Relaxed structures: P-3m1 CaI2(0001) on R-3m RbPrSe2(0001)

2 cells of CaI2(0001) on 2 of RbPrSe2(0001), with [11-20] along [11-20]; the film is strained by −2.1% and −2.1% in the plane and +1.9% along its normal. The learned potential PET-MAD placed the film on the substrate, for up to three pairs of terminations. DFT then relaxed up to 6 Å on each side of the interface, with the rest of the substrate held and the rest of the film rigid, and the same atoms of each slab alone.

The strained slab of P-3m1 CaI2(0001) alone (6 Ca and 12 I atoms), relaxed in r2SCAN+rVV10:
18
Lattice="-2.1889 3.7913 0 -6.5667 -3.7913 0 0 0 32" pbc="T T F"
I -6.443 1.258 7.088
I -2.067 1.26 7.091
Ca -6.443 -1.271 8.899
Ca -4.256 2.521 8.904
I -8.633 -0.003 10.719
I -4.256 -0.006 10.72
I -6.441 1.256 14.187
I -2.064 1.256 14.187
Ca -6.444 -1.271 16.009
Ca -4.255 2.52 16.009
I -8.634 -0.007 17.831
I -4.256 -0.007 17.831
I -6.441 1.258 21.282
I -2.063 1.258 21.282
Ca -6.438 -1.27 23.102
Ca -4.249 2.522 23.102
I -8.63 -0.005 24.912
I -4.252 -0.005 24.912
